Relaxed structures from a DFT study of these cases:
- an O vacancy near the interface of amorphous HfO2 on amorphous InGaZn4O7
- an O vacancy with added 2 H near the interface of amorphous HfO2 on amorphous InGaZn4O7

They can include metastable forms and reference structures, such as a clean host or a free molecule. Learned potentials proposed many of the starting structures, and made any amorphous part.

A periodic cell (Ga11H2Hf40In11O156Zn44, charge +1, net moment 1 μB), relaxed in r2SCAN:
264
Lattice="11 0 0 0 11 0 0 0 26.5684" pbc="T T T"
O 4.508 8.639 0.108
O 10.955 6.873 0.482
O 3.111 6.401 0.574
In 1.495 2.593 0.849
O 6.99 9.09 0.959
Zn 7.418 7.201 1.139
O 1.865 10.025 1.18
O 6.294 5.6 1.279
Zn 5.908 1.852 1.44
Zn 2.946 8.389 1.373
Zn 10.938 10.821 1.387
O 5.205 0.006 1.547
O 1.28 4.578 1.474
In 8.259 10.671 1.794
Zn 4.512 5.949 1.942
Zn 10.091 5.952 1.913
Zn 3.333 0.092 2.105
O 10.899 1.833 2.051
O 7.703 1.731 2.374
O 5.296 3.407 2.444
O 2.639 1.881 2.458
Zn 5.652 9.187 2.473
O 9.039 4.342 2.618
O 8.683 7.13 2.641
Zn 6.94 4.38 2.681
Ga 9.301 2.509 2.777
O 4.302 7.851 2.763
H 9.8 8.659 3.247
Zn 1.62 5.123 3.276
O 3.529 5.474 3.62
Zn 0.986 1.897 3.736
O 0.14 6.272 3.746
O 7.005 10.005 3.682
In 3.767 3.214 3.756
O 3.876 10.62 3.985
O 10.212 9.041 4.056
In 8.877 5.855 4.33
Zn 5.686 0.258 4.38
O 9.893 1.957 4.511
O 1.779 3.517 4.508
Ga 3.701 7.161 4.468
O 2.171 8.341 4.465
O 7.014 4.898 4.599
Zn 10.041 10.993 4.596
Ga 0.445 7.771 4.766
O 5.048 2.077 5.009
Zn 7.944 8.973 4.979
O 1.141 0.28 5.056
Ga 2.64 10.037 5.151
Zn 6.371 3.376 5.521
O 5.047 7.456 5.657
O 8.13 7.277 5.784
Zn 0.949 4.707 5.936
O 9.928 5.006 5.957
Zn 9.508 3.087 6.145
O 8.861 10.425 6.083
Zn 6.408 6.146 6.204
O 2.252 6.088 6.33
O 5.97 10.859 6.394
O 0.04 7.923 6.549
Ga 1.111 1.366 6.614
Zn 4.626 1.334 6.756
O 7.722 2.444 6.758
Zn 5.266 9.016 6.788
O 3.224 9.477 6.846
Ga 7.642 0.542 6.947
O 0.394 3.015 6.93
O 5.296 4.522 6.88
O 2.794 1.111 7.326
In 9.416 6.606 7.425
Zn 10.252 9.585 7.358
Zn 3.612 5.272 7.455
Zn 1.932 7.634 7.586
O 0.013 0.359 7.704
O 7.573 5.541 7.989
O 6.312 8.348 8.34
In 6.531 3.666 8.449
Ga 2.637 10.465 8.436
O 5.177 2.024 8.503
O 7.693 0.288 8.75
Zn 0.614 3.895 8.73
O 9.376 8.433 8.732
O 10.661 5.579 8.787
O 1.384 9.124 8.794
O 2.577 4.143 8.885
O 3.45 6.911 8.866
Zn 3.282 2.364 9.22
Ga 0.227 0.949 9.45
Zn 4.612 8.354 9.45
O 4.186 10.258 9.55
Zn 5.753 0.538 9.585
In 6.71 6.454 9.65
O 2.041 0.787 9.796
In 7.674 9.354 9.794
O 10.715 2.62 9.897
O 5.319 4.888 10.041
In 10.898 8.944 10.299
Zn 8.272 1.385 10.429
O 7.36 3.136 10.43
In 3.267 5.497 10.44
O 10.109 10.896 10.408
Ga 10.282 5.903 10.527
O 8.421 6.126 10.916
O 6.048 8.024 10.865
O 6.903 0.016 11.096
O 4.027 2.132 11.067
O 0.539 7.133 11.081
Zn 5.567 3.352 11.371
In 3.379 0.03 11.495
O 8.912 8.878 11.503
Zn 8.409 4.271 11.67
O 10.42 4.564 11.806
Zn 10.807 2.638 11.857
O 1.642 9.836 11.905
O 2.271 4.609 12.108
O 3.73 6.893 12.114
Zn 2.097 7.978 12.091
Zn 9.355 10.645 12.239
O 9.097 1.635 12.299
Zn 2.749 2.689 12.487
Zn 8.264 7.397 12.556
Ga 5.169 7.992 12.564
O 4.713 9.777 12.573
Zn 6.382 10.801 12.946
Zn 0.613 5.523 13.083
O 1.007 1.826 13.174
O 5.163 4.037 13.157
O 3.747 0.994 13.481
Zn 3.547 5.211 13.543
O 6.503 7.061 13.469
O 8.194 4.142 13.611
Zn 1.054 10.839 13.558
O 1.397 7.262 13.741
O 6.563 1.632 13.788
Ga 8.284 2.303 13.861
O 9.548 6.717 13.874
O 10.222 10.039 13.863
Zn 6.471 5.095 14.059
Zn 10.728 8.185 14.304
O 7.174 9.63 14.307
O 3.003 3.269 14.461
Zn 4.075 10.37 14.643
Hf 4.855 2.285 14.687
O 0.015 4.377 14.696
O 4.502 8.387 14.78
O 2.101 10.005 15.014
Hf 1.179 2.815 15.097
O 9.319 1.542 15.173
Hf 9.304 5.319 15.334
O 3.172 5.928 15.334
Hf 2.562 7.856 15.381
Hf 8.762 10.375 15.382
Hf 6.516 7.903 15.547
O 7.302 5.962 15.652
O 5.253 3.881 15.954
O 4.804 0.773 16.072
O 0.643 7.937 16.121
O 8.481 8.395 16.127
O 0.859 1.296 16.293
O 8.27 3.811 16.254
O 7.585 0.477 16.609
O 10.298 10.045 16.603
O 1.998 3.537 16.865
Hf 3.557 4.812 16.984
O 5.345 6.57 17.013
Hf 1.33 10.386 17.005
O 9.828 6.055 17.138
O 5.893 9.11 17.079
Hf 8.824 2.102 17.207
O 2.883 8.802 17.215
Hf 6.684 4.726 17.388
Hf 10.124 8.064 17.431
Hf 5.873 0.08 17.709
O 10.331 3.523 18.045
Hf 4.456 7.944 18.222
O 7.299 2.837 18.314
O 3.026 6.227 18.323
O 2.09 0.591 18.408
O 10.157 1.034 18.359
Hf 1.024 2.284 18.39
O 4.943 4.263 18.444
O 0.362 9.382 18.633
O 7.726 5.843 18.772
O 8.795 8.661 18.924
O 4.667 9.902 19.007
O 7.479 0.221 19.08
O 5.148 1.484 19.242
Hf 9.639 5.116 19.152
O 2.325 3.733 19.333
O 0.366 6.818 19.295
Hf 9.382 10.607 19.557
O 5.667 7.426 19.844
Hf 4.238 3.224 20.017
Hf 1.91 5.634 20.052
Hf 7.231 1.969 20.316
O 8.691 3.621 20.344
Hf 7.701 7.646 20.258
Hf 1.15 8.739 20.338
O 0.622 2.013 20.471
O 2.859 7.561 20.562
Hf 4.383 10.963 20.632
O 10.99 4.672 20.722
O 8.989 1.077 20.895
O 9.063 6.408 20.904
O 10.958 10.345 21.003
O 5.948 3.442 21.072
O 2.456 10.203 21.073
O 3.395 1.692 21.199
O 3.644 4.965 21.198
O 8.405 9.503 21.312
O 6.179 0.54 21.493
Hf 10.027 2.722 21.532
Hf 4.73 7.374 21.678
Hf 1.611 0.894 21.853
O 4.873 9.418 21.874
O 0.15 7.943 21.956
O 6.809 7.924 22.172
O 1.521 5.881 22.29
Hf 10.318 5.841 22.382
O 7.874 2.533 22.672
O 5.697 5.885 22.719
Hf 9.928 9.931 22.728
Hf 6.684 10.02 22.727
O 10.819 1.133 22.93
O 1.775 3.015 22.895
Hf 6.564 4.051 22.942
Hf 2.974 4.499 23.069
O 10.365 3.919 23.171
O 8.33 5.495 23.377
O 3.628 7.659 23.407
Hf 1.597 7.661 23.503
O 4.672 3.385 23.584
O 8.38 10.874 23.639
O 9.034 8.278 23.773
O 0.703 9.56 23.814
O 2.302 0.729 23.899
Hf 7.158 7.046 24.068
O 5.801 0.542 24.278
O 0.067 6.567 24.391
Hf 0.548 2.357 24.519
O 6.231 8.892 24.54
Hf 7.753 1.526 24.686
O 2.626 5.7 24.683
Hf 4.076 1.813 24.849
Zn 9.205 4.123 24.829
O 7.242 3.606 24.959
O 9.572 2.077 25.115
O 5.697 6.13 25.259
Hf 4.04 7.2 25.428
O 2.454 2.933 25.536
Hf 9.935 7.84 25.528
O 2.059 8.251 25.454
Hf 1.85 10.369 25.48
O 0.09 4.075 25.703
H 9.835 10.488 25.79
O 3.748 0.019 25.852
O 8.274 6.918 25.904
O 0.794 0.964 26.143
Hf 5.73 10.219 26.122
O 10.345 9.753 26.167
O 5.173 2.575 26.307
Zn 5.985 4.395 26.281
Hf 1.292 5.596 26.278
O 7.405 0.456 26.393

A periodic cell (Ga11H2Hf40In11O156Zn44, charge +1, net moment 1 μB), relaxed in r2SCAN:
264
Lattice="11 0 0 0 11 0 0 0 26.5684" pbc="T T T"
O 4.438 8.572 0.136
O 0.002 7.157 0.463
O 2.963 6.466 0.703
In 1.364 2.462 0.942
O 6.856 8.981 0.943
Zn 7.322 7.094 1.08
H 9.737 9.954 1.203
O 6.197 5.52 1.297
O 1.891 9.953 1.399
Zn 5.879 1.793 1.458
O 1.239 4.469 1.507
Zn 2.954 8.366 1.512
O 5.189 10.955 1.502
In 8.015 10.553 1.668
Zn 4.475 5.988 2.011
Zn 10.192 7.377 2.125
Zn 0.174 10.409 2.071
Zn 3.356 0.087 2.153
O 10.85 1.49 2.164
O 7.771 1.482 2.376
O 2.61 1.855 2.521
Zn 5.588 9.145 2.548
O 5.378 3.266 2.566
Zn 6.935 4.353 2.715
O 8.447 7.193 2.724
O 8.916 4.134 2.753
Ga 9.282 2.363 2.898
O 4.303 7.792 2.886
Zn 1.512 5.184 3.25
O 3.475 5.437 3.629
O 7.054 9.994 3.625
O 0.148 6.547 3.656
O 10.542 9.426 3.738
Zn 0.993 1.909 3.822
In 3.749 3.23 3.777
O 4.021 10.601 3.991
In 8.969 5.743 4.214
Zn 5.794 0.313 4.396
O 1.734 3.583 4.48
O 2.254 8.404 4.539
O 9.962 1.926 4.624
O 7.03 4.931 4.637
Ga 3.644 7.055 4.646
Ga 0.452 8.07 4.69
Zn 8.041 8.906 4.825
Zn 10.201 0.002 4.874
O 1.321 0.355 5.143
O 5.046 2.095 5.056
Ga 2.786 10.077 5.187
Zn 6.386 3.396 5.531
O 8.264 7.258 5.689
O 5.09 7.439 5.714
O 10.052 5.033 5.898
Zn 1.059 4.773 5.954
O 8.878 10.338 6.114
Zn 9.586 3.136 6.204
Zn 6.5 6.16 6.177
O 2.423 6.163 6.254
O 6.037 10.875 6.384
O 0.089 8.007 6.484
Ga 1.217 1.44 6.683
Zn 4.707 1.343 6.803
O 7.788 2.453 6.76
Zn 5.36 9.025 6.785
O 5.34 4.527 6.913
O 3.321 9.526 6.899
Ga 7.711 0.538 6.957
O 0.503 3.092 6.958
O 2.877 1.169 7.428
In 9.481 6.648 7.356
Zn 10.342 9.605 7.438
Zn 3.702 5.331 7.518
Zn 2.014 7.725 7.531
O 0.007 0.447 7.673
O 7.63 5.58 7.962
O 6.367 8.382 8.362
O 5.245 2.045 8.537
In 6.593 3.689 8.451
Ga 2.68 10.507 8.481
O 10.707 5.63 8.745
O 1.366 9.197 8.735
O 7.724 0.305 8.761
Zn 0.658 3.944 8.765
O 9.441 8.429 8.753
O 2.62 4.193 8.908
O 3.468 6.965 8.863
Zn 3.328 2.401 9.229
Ga 0.221 0.986 9.442
Zn 4.654 8.391 9.466
Zn 5.757 0.565 9.648
In 6.746 6.492 9.625
O 4.19 10.281 9.615
O 2.025 0.814 9.833
O 10.672 2.657 9.841
In 7.741 9.378 9.798
O 5.344 4.937 10.05
In 10.975 8.991 10.349
Zn 8.276 1.404 10.427
O 7.372 3.164 10.438
O 10.106 10.919 10.385
In 3.287 5.559 10.467
Ga 10.302 5.965 10.482
O 8.447 6.163 10.889
O 6.061 8.038 10.873
O 6.927 0.014 11.107
O 4.066 2.13 11.062
O 0.588 7.147 11.063
Zn 5.57 3.391 11.374
In 3.323 0.029 11.54
O 8.961 8.895 11.509
Zn 8.432 4.311 11.648
O 10.427 4.6 11.745
Zn 10.777 2.67 11.797
O 1.585 9.822 11.921
O 2.287 4.63 12.102
O 3.722 6.91 12.135
Zn 2.087 7.987 12.178
Zn 9.402 10.67 12.241
O 9.089 1.64 12.296
Zn 2.739 2.709 12.416
Zn 8.298 7.418 12.547
Ga 5.175 7.986 12.572
O 4.699 9.773 12.602
Zn 6.373 10.806 12.942
O 1.016 1.863 13.012
Zn 0.595 5.468 13.077
O 5.146 4.032 13.185
O 6.543 7.051 13.425
O 3.697 0.976 13.481
O 8.192 4.137 13.581
Zn 3.503 5.165 13.622
Zn 1.036 10.917 13.699
O 6.537 1.634 13.791
O 1.38 7.157 13.775
Ga 8.262 2.301 13.852
O 9.536 6.7 13.893
O 10.207 10.017 13.874
Zn 6.486 5.111 13.974
Zn 10.736 8.164 14.297
O 7.142 9.602 14.284
O 2.963 3.252 14.42
Zn 4.075 10.294 14.607
Hf 4.805 2.258 14.685
O 10.949 4.308 14.659
O 4.506 8.241 14.742
O 2.169 9.782 14.898
Hf 1.156 2.742 15.019
O 9.288 1.541 15.177
Hf 9.28 5.282 15.333
Hf 2.563 7.753 15.403
Hf 8.722 10.358 15.352
O 3.097 5.798 15.455
Hf 6.499 7.854 15.513
O 7.259 5.909 15.619
O 0.954 0.919 15.66
O 4.762 0.706 16.031
O 5.113 3.79 16.05
O 0.624 7.983 16.14
O 8.451 8.365 16.101
O 8.207 3.784 16.252
O 7.527 0.469 16.56
O 10.214 10.036 16.615
O 1.872 3.345 16.858
Hf 1.281 10.294 16.862
O 5.356 6.537 17.015
O 5.868 9.095 17.014
Hf 3.417 4.678 17.127
O 9.807 6.036 17.136
Hf 8.745 2.073 17.202
O 2.873 8.759 17.203
Hf 6.599 4.704 17.368
Hf 10.059 8.051 17.417
Hf 5.833 0.059 17.667
O 1.942 0.673 18.123
O 10.266 3.509 18.057
Hf 4.465 7.922 18.166
O 10.139 1.035 18.318
O 7.236 2.818 18.319
O 2.997 6.226 18.395
Hf 0.92 2.293 18.528
O 4.893 4.238 18.52
O 0.285 9.387 18.62
O 7.674 5.808 18.761
O 8.74 8.628 18.917
O 7.465 0.216 19.024
O 4.709 9.858 18.977
O 5.088 1.458 19.236
Hf 9.562 5.082 19.173
O 2.309 3.756 19.306
O 0.326 6.821 19.353
Hf 9.35 10.575 19.543
O 5.613 7.385 19.817
Hf 4.193 3.188 20.093
Hf 1.847 5.63 20.127
Hf 7.19 1.931 20.286
Hf 7.654 7.619 20.259
Hf 1.034 8.716 20.325
O 8.629 3.591 20.368
O 0.619 1.961 20.539
O 2.383 10.243 20.626
Hf 4.343 10.915 20.587
O 10.928 4.635 20.734
O 8.957 1.063 20.849
O 2.694 7.548 20.777
O 8.981 6.358 20.929
O 10.865 10.298 21.039
O 5.899 3.337 21.14
O 3.325 1.614 21.216
O 3.656 5.031 21.183
O 8.355 9.464 21.307
O 6.154 0.463 21.454
Hf 9.975 2.679 21.564
Hf 4.702 7.284 21.64
Hf 1.565 0.673 21.847
O 4.7 9.364 21.915
O 10.989 7.918 22.015
O 6.703 7.905 22.141
O 1.432 5.836 22.318
Hf 10.243 5.833 22.428
O 7.907 2.47 22.704
O 5.769 5.796 22.663
Hf 6.606 9.963 22.696
Hf 9.893 9.813 22.819
O 10.829 1.136 22.948
O 1.867 3.249 23.016
Hf 6.576 3.975 22.989
Hf 3.095 4.687 23.149
O 1.477 9.708 23.087
O 10.353 3.876 23.199
Hf 1.632 7.663 23.331
O 3.615 7.13 23.379
O 8.303 5.397 23.453
O 8.905 8.1 23.643
O 8.289 10.793 23.585
O 4.663 3.405 23.673
O 2.281 0.928 23.851
Hf 7.083 6.99 24.055
O 5.726 0.541 24.291
Hf 0.593 2.505 24.43
O 0.066 6.63 24.387
O 6.131 8.838 24.512
Hf 7.772 1.434 24.672
Hf 4.028 1.816 24.886
Zn 9.147 4.07 24.895
O 2.56 5.52 24.942
O 10.649 9.663 24.891
O 7.196 3.499 25.002
O 9.569 2.026 25.144
Hf 1.774 10.339 25.077
O 2.159 8.328 25.206
O 5.61 6.061 25.255
Hf 9.896 7.887 25.415
Hf 3.923 7.098 25.512
O 2.341 2.756 25.705
O 10.994 4.098 25.737
O 3.625 10.941 25.77
O 8.194 6.972 25.881
H 10.654 0.769 26.049
O 0.627 0.868 26.045
Hf 5.594 10.151 26.069
Zn 5.913 4.335 26.283
O 7.335 0.349 26.351
O 5.084 2.55 26.388
Hf 1.157 5.586 26.415

A periodic cell (Ga11H2Hf40In11O156Zn44, charge +1, net moment 1 μB), relaxed in r2SCAN:
264
Lattice="11 0 0 0 11 0 0 0 26.5684" pbc="T T T"
O 4.443 8.641 0.103
O 3.005 6.455 0.627
O 10.939 7.115 0.579
O 7.041 8.985 0.755
In 1.426 2.542 0.851
Zn 7.396 6.971 1.235
O 1.799 10.014 1.212
O 6.179 5.507 1.316
Zn 5.929 1.75 1.401
O 1.349 4.514 1.449
Zn 2.9 8.395 1.419
Zn 10.89 10.717 1.475
O 5.204 10.882 1.548
In 8.223 10.588 1.803
Zn 4.436 5.983 1.988
Zn 3.318 0.091 2.07
O 10.834 1.719 2.066
Zn 10.281 7.759 2.299
O 5.295 3.252 2.441
O 2.6 1.837 2.451
O 7.631 1.52 2.553
O 8.867 4.145 2.693
Zn 6.878 4.264 2.727
O 8.48 7.253 2.79
O 4.19 7.787 2.83
Zn 5.361 9.25 2.846
Ga 9.236 2.376 2.868
Zn 1.492 5.147 3.232
O 3.47 5.403 3.61
O 7.02 9.908 3.586
Zn 0.96 1.871 3.739
In 3.734 3.197 3.73
O 0.146 6.468 3.685
O 10.346 9.094 3.933
O 4.043 10.566 3.953
In 9.011 5.686 4.174
Zn 5.894 0.388 4.336
O 1.729 3.527 4.442
O 2.224 8.362 4.549
Zn 8.25 8.741 4.548
O 9.96 1.855 4.565
O 7.04 4.898 4.607
Ga 3.597 6.995 4.657
Zn 10.19 10.905 4.683
Ga 0.468 7.9 4.836
O 5.054 2.095 5.011
O 1.308 0.294 5.074
Ga 2.787 10.038 5.155
Zn 6.399 3.381 5.533
O 5.098 7.426 5.628
O 8.299 7.188 5.681
Zn 1.071 4.684 5.934
O 10.069 4.954 5.883
Zn 6.524 6.161 6.117
O 8.914 10.337 6.056
Zn 9.597 3.057 6.159
O 2.43 6.108 6.222
O 6.048 10.875 6.329
Ga 1.204 1.346 6.636
O 0.143 7.905 6.63
O 7.795 2.415 6.736
Zn 5.405 9.009 6.703
Zn 4.708 1.315 6.76
Ga 7.735 0.493 6.907
O 0.499 3.001 6.945
O 5.37 4.522 6.895
O 3.339 9.495 6.866
O 2.881 1.125 7.373
In 9.488 6.561 7.353
Zn 10.239 9.568 7.364
Zn 3.715 5.281 7.492
Zn 2.024 7.67 7.584
O 0.082 0.33 7.699
O 7.659 5.52 7.963
O 6.376 8.343 8.305
In 6.612 3.65 8.433
O 5.246 2.021 8.51
Ga 2.716 10.473 8.454
O 7.747 0.268 8.725
Zn 0.668 3.877 8.745
O 9.426 8.399 8.742
O 10.708 5.556 8.761
O 3.497 6.902 8.837
O 1.489 9.125 8.841
O 2.63 4.156 8.88
Zn 3.345 2.369 9.214
Ga 0.277 0.931 9.448
Zn 4.668 8.361 9.385
Zn 5.819 0.531 9.581
In 6.766 6.45 9.595
O 4.253 10.262 9.572
O 2.087 0.792 9.814
In 7.732 9.343 9.777
O 10.744 2.601 9.89
O 5.364 4.902 10.037
In 10.948 8.938 10.288
Zn 8.324 1.381 10.408
O 7.397 3.129 10.427
In 3.309 5.503 10.446
O 10.146 10.887 10.402
Ga 10.312 5.902 10.495
O 6.091 8.016 10.818
O 8.454 6.124 10.896
O 6.964 0.006 11.093
O 4.055 2.147 11.076
O 0.574 7.119 11.067
Zn 5.596 3.366 11.365
In 3.408 0.032 11.499
O 8.953 8.869 11.5
Zn 8.439 4.275 11.659
O 10.445 4.564 11.786
Zn 10.827 2.635 11.852
O 1.665 9.839 11.919
O 2.293 4.617 12.113
O 3.751 6.9 12.105
Zn 2.116 7.98 12.093
Zn 9.371 10.64 12.23
O 9.12 1.633 12.298
Zn 2.761 2.692 12.484
Zn 8.287 7.389 12.535
Ga 5.207 7.991 12.493
O 4.741 9.767 12.571
Zn 6.399 10.807 12.936
Zn 0.619 5.526 13.074
O 1.017 1.828 13.18
O 5.173 4.044 13.165
O 6.514 7.083 13.45
O 3.761 0.985 13.484
O 8.204 4.147 13.603
Zn 3.549 5.207 13.565
Zn 1.059 10.841 13.558
O 1.396 7.267 13.737
O 6.566 1.636 13.785
Ga 8.288 2.304 13.847
O 9.547 6.716 13.876
O 10.22 10.047 13.872
Zn 6.484 5.117 14.031
Zn 10.723 8.19 14.301
O 7.164 9.64 14.321
O 3.004 3.263 14.464
Zn 4.078 10.367 14.648
Hf 4.858 2.29 14.692
O 0.009 4.377 14.699
O 4.491 8.398 14.82
O 2.094 10.016 15.028
Hf 1.175 2.818 15.103
O 9.3 1.548 15.18
Hf 9.292 5.318 15.332
O 3.155 5.93 15.351
Hf 2.551 7.863 15.382
Hf 8.755 10.386 15.388
Hf 6.505 7.919 15.536
O 7.281 5.97 15.641
O 5.224 3.875 15.981
O 4.8 0.777 16.078
O 0.626 7.94 16.121
O 8.47 8.402 16.131
O 0.834 1.307 16.308
O 8.244 3.82 16.26
O 7.576 0.474 16.63
O 10.284 10.052 16.616
O 1.98 3.543 16.877
Hf 3.536 4.823 17.012
O 5.325 6.556 17.025
Hf 1.314 10.387 17.012
O 9.804 6.055 17.139
O 5.891 9.107 17.094
Hf 8.798 2.111 17.211
O 2.863 8.798 17.225
Hf 6.653 4.73 17.388
Hf 10.104 8.063 17.431
Hf 5.852 0.083 17.719
O 10.3 3.529 18.065
Hf 4.445 7.948 18.212
O 7.269 2.833 18.321
O 2.065 0.596 18.418
O 10.12 1.038 18.373
Hf 0.994 2.284 18.396
O 3.004 6.233 18.365
O 4.917 4.266 18.474
O 0.35 9.368 18.636
O 7.698 5.852 18.776
O 8.778 8.654 18.941
O 4.644 9.9 19.012
O 7.438 0.218 19.102
Hf 9.608 5.124 19.16
O 5.11 1.487 19.258
O 0.314 6.794 19.305
O 2.285 3.738 19.352
Hf 9.339 10.61 19.561
O 5.622 7.424 19.858
Hf 4.193 3.225 20.041
Hf 1.868 5.628 20.082
Hf 7.186 1.97 20.327
Hf 7.659 7.647 20.264
O 8.646 3.617 20.362
Hf 1.094 8.729 20.357
O 0.58 2.01 20.482
O 2.783 7.543 20.635
Hf 4.333 10.957 20.636
O 10.939 4.67 20.747
O 8.944 1.072 20.919
O 8.993 6.395 20.935
O 10.905 10.339 21.009
O 5.9 3.435 21.095
O 2.403 10.196 21.058
O 3.345 1.682 21.206
O 3.587 4.958 21.255
O 8.349 9.509 21.319
O 6.125 0.533 21.502
Hf 9.99 2.722 21.536
Hf 4.681 7.36 21.689
Hf 1.565 0.88 21.865
O 4.8 9.407 21.898
O 0.087 7.91 21.96
O 6.755 7.937 22.186
O 1.449 5.855 22.341
Hf 10.257 5.84 22.404
O 7.807 2.529 22.702
O 5.703 5.89 22.725
Hf 6.623 10.017 22.738
Hf 9.856 9.964 22.73
O 1.724 2.996 22.908
O 10.774 1.132 22.958
Hf 6.496 4.042 22.965
Hf 2.884 4.508 23.134
O 10.307 3.906 23.191
O 3.588 7.554 23.426
O 8.316 5.518 23.456
Hf 1.55 7.654 23.502
O 4.609 3.409 23.608
O 8.304 10.897 23.654
O 8.966 8.32 23.776
O 0.653 9.557 23.767
O 2.318 0.659 23.864
Hf 7.086 7.05 24.071
O 5.698 0.53 24.283
O 0.005 6.593 24.427
Hf 0.452 2.422 24.53
O 6.205 8.913 24.568
Hf 7.674 1.537 24.704
Hf 3.978 1.816 24.827
O 2.504 5.681 24.78
Zn 9.129 4.152 24.874
O 7.162 3.613 24.979
O 9.481 2.094 25.145
O 5.637 6.132 25.283
O 2.033 8.295 25.416
Hf 1.753 10.383 25.449
O 2.37 2.918 25.502
Hf 3.949 7.168 25.473
Hf 9.906 7.888 25.502
O 10.995 4.128 25.731
H 9.902 10.595 25.77
O 3.637 0.066 25.925
O 8.213 7.028 25.951
O 0.727 0.997 26.096
O 10.373 9.808 26.084
Hf 5.571 10.263 26.099
O 5.1 2.523 26.308
Zn 5.874 4.348 26.298
O 7.281 0.479 26.435
Hf 1.158 5.657 26.399
H 7.509 8.736 26.51
